Relaxed structures from a DFT study of CHF3 adsorbed on bare CoSi2(111), ending in a Si-Co-Si trilayer

They can include metastable forms and reference structures, such as a clean host or a free molecule. Learned potentials proposed many of the starting structures, and made any amorphous part.

A slab (CCo27F3HSi54), relaxed in r2SCAN+rVV10 with the first 27 atoms held:
86
Lattice="11.2586 0 0 -5.6293 9.7502 0 0 0 25" pbc="T T F"
Si 0 0 5
Si 3.753 0 5
Si 7.506 0 5
Si -1.876 3.25 5
Si 1.876 3.25 5
Si 5.629 3.25 5
Si -3.753 6.5 5
Si 0 6.5 5
Si 3.753 6.5 5
Co 0 2.167 5.766
Co 3.753 2.167 5.766
Co 7.506 2.167 5.766
Co -1.876 5.417 5.766
Co 1.876 5.417 5.766
Co 5.629 5.417 5.766
Co -3.753 8.667 5.766
Co 0 8.667 5.766
Co 3.753 8.667 5.766
Si 1.876 1.083 6.532
Si 5.629 1.083 6.532
Si 9.382 1.083 6.532
Si 0 4.333 6.532
Si 3.753 4.333 6.532
Si 7.506 4.333 6.532
Si -1.876 7.583 6.532
Si 1.876 7.583 6.532
Si 5.629 7.583 6.532
Si 0.006 2.162 8.043
Si 3.759 2.164 8.041
Si 7.51 2.164 8.041
Si -1.872 5.414 8.042
Si 1.884 5.413 8.042
Si 5.634 5.413 8.04
Si -3.748 8.662 8.041
Si 0.005 8.664 8.042
Si 3.759 8.662 8.041
Co 1.882 1.079 8.843
Co 5.634 1.081 8.845
Co 9.387 1.079 8.843
Co 0.006 4.33 8.843
Co 3.759 4.33 8.845
Co 7.508 4.331 8.843
Co -1.873 7.58 8.844
Co 1.882 7.58 8.844
Co 5.634 7.579 8.845
Si -1.873 3.247 9.629
Si 1.882 3.247 9.633
Si 5.634 3.247 9.64
Si -3.749 6.497 9.639
Si 0.004 6.498 9.632
Si 3.758 6.497 9.637
Si -5.625 9.746 9.633
Si -1.872 9.747 9.636
Si 1.88 9.747 9.634
Si 1.887 1.076 11.138
Si 5.639 1.078 11.14
Si 9.391 1.076 11.139
Si 0.01 4.327 11.139
Si 3.763 4.327 11.14
Si 7.513 4.328 11.137
Si -1.868 7.577 11.139
Si 1.888 7.577 11.139
Si 5.639 7.575 11.14
Co -1.869 3.245 11.922
Co 1.884 3.244 11.928
Co 5.637 3.245 11.937
Co -3.745 6.494 11.937
Co 0.01 6.495 11.926
Co 3.761 6.494 11.933
Co -5.621 9.744 11.927
Co -1.868 9.745 11.932
Co 1.885 9.743 11.929
Si 0.004 2.163 12.578
Si 3.757 2.163 12.591
Si 7.513 2.161 12.585
Si -1.869 5.413 12.581
Si 1.88 5.412 12.59
Si 5.634 5.413 12.594
Si -3.748 8.664 12.59
Si 0.005 8.662 12.587
Si 3.759 8.664 12.59
H 8.723 3.614 15.413
F -0.585 4.002 15.662
F 9.849 1.996 15.772
C -1.672 3.291 15.998
F -1.891 3.453 17.306

A slab (CCo27F3HSi54), relaxed in r2SCAN+rVV10 with the first 27 atoms held:
86
Lattice="11.2586 0 0 -5.6293 9.7502 0 0 0 25" pbc="T T F"
Si 0 0 5
Si 3.753 0 5
Si 7.506 0 5
Si -1.876 3.25 5
Si 1.876 3.25 5
Si 5.629 3.25 5
Si -3.753 6.5 5
Si 0 6.5 5
Si 3.753 6.5 5
Co 0 2.167 5.766
Co 3.753 2.167 5.766
Co 7.506 2.167 5.766
Co -1.876 5.417 5.766
Co 1.876 5.417 5.766
Co 5.629 5.417 5.766
Co -3.753 8.667 5.766
Co 0 8.667 5.766
Co 3.753 8.667 5.766
Si 1.876 1.083 6.532
Si 5.629 1.083 6.532
Si 9.382 1.083 6.532
Si 0 4.333 6.532
Si 3.753 4.333 6.532
Si 7.506 4.333 6.532
Si -1.876 7.583 6.532
Si 1.876 7.583 6.532
Si 5.629 7.583 6.532
Si 0.006 2.163 8.041
Si 3.758 2.163 8.041
Si 7.511 2.164 8.042
Si -1.872 5.413 8.042
Si 1.883 5.412 8.042
Si 5.634 5.413 8.041
Si -3.748 8.664 8.041
Si 0.004 8.664 8.042
Si 3.76 8.663 8.042
Co 1.882 1.08 8.844
Co 5.633 1.081 8.844
Co 9.388 1.08 8.843
Co 0.006 4.329 8.843
Co 3.758 4.329 8.845
Co 7.51 4.331 8.844
Co -1.873 7.58 8.844
Co 1.882 7.58 8.841
Co 5.635 7.58 8.845
Si -1.872 3.247 9.634
Si 1.881 3.246 9.636
Si 5.634 3.247 9.639
Si -3.748 6.497 9.64
Si 0.004 6.497 9.63
Si 3.758 6.497 9.633
Si -5.624 9.747 9.636
Si -1.872 9.748 9.635
Si 1.881 9.747 9.63
Si 1.886 1.077 11.14
Si 5.638 1.079 11.139
Si 9.394 1.078 11.139
Si 0.01 4.326 11.139
Si 3.764 4.326 11.14
Si 7.515 4.328 11.138
Si -1.868 7.578 11.139
Si 1.887 7.577 11.136
Si 5.641 7.577 11.14
Co -1.87 3.246 11.929
Co 1.885 3.244 11.931
Co 5.64 3.245 11.938
Co -3.744 6.493 11.939
Co 0.01 6.495 11.923
Co 3.76 6.495 11.926
Co -5.62 9.745 11.931
Co -1.869 9.745 11.931
Co 1.885 9.743 11.923
Si 0.003 2.164 12.591
Si 3.76 2.163 12.593
Si 7.512 2.157 12.582
Si -1.865 5.415 12.583
Si 1.881 5.413 12.586
Si 5.63 5.416 12.588
Si -3.747 8.662 12.593
Si 0.006 8.663 12.585
Si 3.758 8.664 12.586
H 7.41 4.405 14.892
C 7.82 4.13 15.867
F 7.893 2.796 15.986
F -2.205 4.632 16.018
F 7.049 4.599 16.854

A slab (CCo27F3HSi54), relaxed in rev-vdW-DF2 with the first 27 atoms held:
86
Lattice="11.3464 0 0 -5.6732 9.8263 0 0 0 25.195" pbc="T T F"
Si 0 0 5.039
Si 3.782 0 5.039
Si 7.564 0 5.039
Si -1.891 3.275 5.039
Si 1.891 3.275 5.039
Si 5.673 3.275 5.039
Si -3.782 6.551 5.039
Si 0 6.551 5.039
Si 3.782 6.551 5.039
Co 0 2.184 5.811
Co 3.782 2.184 5.811
Co 7.565 2.184 5.811
Co -1.891 5.459 5.811
Co 1.891 5.459 5.811
Co 5.673 5.459 5.811
Co -3.782 8.735 5.811
Co 0 8.735 5.811
Co 3.782 8.735 5.811
Si 1.891 1.091 6.583
Si 5.673 1.091 6.583
Si 9.455 1.091 6.583
Si 0 4.367 6.583
Si 3.782 4.367 6.583
Si 7.564 4.367 6.583
Si -1.891 7.642 6.583
Si 1.891 7.642 6.583
Si 5.673 7.642 6.583
Si 0.005 2.18 8.103
Si 3.786 2.18 8.102
Si 7.568 2.181 8.103
Si -1.888 5.457 8.103
Si 1.895 5.456 8.103
Si 5.678 5.457 8.102
Si -3.778 8.732 8.102
Si 0.003 8.732 8.103
Si 3.787 8.732 8.103
Co 1.895 1.088 8.917
Co 5.676 1.089 8.917
Co 9.46 1.089 8.916
Co 0.004 4.364 8.915
Co 3.787 4.364 8.916
Co 7.568 4.365 8.917
Co -1.889 7.641 8.916
Co 1.895 7.64 8.915
Co 5.678 7.64 8.917
Si -1.887 3.272 9.724
Si 1.895 3.272 9.724
Si 5.677 3.273 9.726
Si -3.778 6.548 9.729
Si 0.004 6.548 9.722
Si 3.786 6.548 9.724
Si -5.669 9.823 9.727
Si -1.887 9.823 9.729
Si 1.895 9.824 9.724
Si 1.9 1.086 11.233
Si 5.681 1.087 11.233
Si 9.465 1.086 11.232
Si 0.008 4.361 11.232
Si 3.792 4.361 11.231
Si 7.573 4.362 11.233
Si -1.884 7.638 11.231
Si 1.9 7.638 11.231
Si 5.683 7.638 11.233
Co -1.883 3.269 12.035
Co 1.899 3.271 12.035
Co 5.681 3.271 12.038
Co -3.775 6.547 12.042
Co 0.006 6.547 12.033
Co 3.789 6.546 12.035
Co -5.666 9.822 12.04
Co -1.884 9.822 12.042
Co 1.9 9.822 12.035
Si 0.004 2.182 12.73
Si 3.786 2.182 12.729
Si 7.569 2.18 12.727
Si -1.886 5.454 12.723
Si 1.895 5.456 12.72
Si 5.676 5.456 12.729
Si -3.779 8.732 12.731
Si 0.007 8.732 12.722
Si 3.785 8.731 12.729
H -0.622 6.929 15.529
F 0.243 5.161 15.979
F 1.344 7.055 15.972
C 0.135 6.491 16.197
F -0.192 6.686 17.489

A slab (CCo27F3HSi54), relaxed in vdW-DF2 with the first 27 atoms held:
86
Lattice="11.6053 0 0 -5.8027 10.0505 0 0 0 25.77" pbc="T T F"
Si 0 0 5.154
Si 3.869 0 5.154
Si 7.737 0 5.154
Si -1.934 3.35 5.154
Si 1.934 3.35 5.154
Si 5.802 3.35 5.154
Si -3.869 6.7 5.154
Si 0 6.7 5.154
Si 3.869 6.7 5.154
Co 0 2.234 5.944
Co 3.869 2.234 5.944
Co 7.737 2.234 5.944
Co -1.934 5.584 5.944
Co 1.934 5.584 5.944
Co 5.802 5.584 5.944
Co -3.869 8.934 5.944
Co 0 8.934 5.944
Co 3.869 8.934 5.944
Si 1.934 1.116 6.733
Si 5.802 1.116 6.733
Si 9.671 1.116 6.733
Si 0 4.466 6.733
Si 3.869 4.466 6.733
Si 7.737 4.466 6.733
Si -1.934 7.817 6.733
Si 1.934 7.817 6.733
Si 5.802 7.817 6.733
Si 0.006 2.229 8.281
Si 3.873 2.229 8.281
Si 7.742 2.23 8.282
Si -1.93 5.581 8.281
Si 1.94 5.58 8.282
Si 5.808 5.581 8.281
Si -3.864 8.931 8.28
Si 0.004 8.931 8.281
Si 3.875 8.931 8.281
Co 1.939 1.113 9.126
Co 5.807 1.113 9.126
Co 9.677 1.113 9.124
Co 0.005 4.463 9.123
Co 3.874 4.463 9.124
Co 7.742 4.465 9.126
Co -1.931 7.815 9.124
Co 1.94 7.815 9.123
Co 5.808 7.814 9.126
Si -1.93 3.346 9.966
Si 1.939 3.347 9.966
Si 5.807 3.347 9.968
Si -3.864 6.698 9.971
Si 0.005 6.697 9.961
Si 3.874 6.697 9.966
Si -5.798 10.047 9.97
Si -1.93 10.047 9.971
Si 1.939 10.048 9.966
Si 1.945 1.109 11.502
Si 5.813 1.11 11.502
Si 9.684 1.109 11.5
Si 0.011 4.459 11.5
Si 3.881 4.459 11.5
Si 7.748 4.461 11.502
Si -1.925 7.811 11.499
Si 1.946 7.811 11.5
Si 5.815 7.811 11.502
Co -1.924 3.343 12.322
Co 1.944 3.343 12.321
Co 5.812 3.344 12.325
Co -3.859 6.695 12.328
Co 0.009 6.695 12.315
Co 3.879 6.695 12.321
Co -5.793 10.045 12.327
Co -1.925 10.044 12.328
Co 1.945 10.045 12.322
Si -1.929 5.578 13.048
Si 1.94 5.58 13.044
Si 0.008 8.931 13.048
Si 0.005 2.232 13.057
Si 3.873 2.232 13.055
Si 7.742 2.23 13.053
Si 5.806 5.58 13.055
Si -3.865 8.931 13.057
Si 3.872 8.93 13.057
H -0.656 7.079 15.987
F 0.224 5.281 16.286
F 1.342 7.196 16.29
C 0.134 6.617 16.574
F -0.105 6.754 17.91
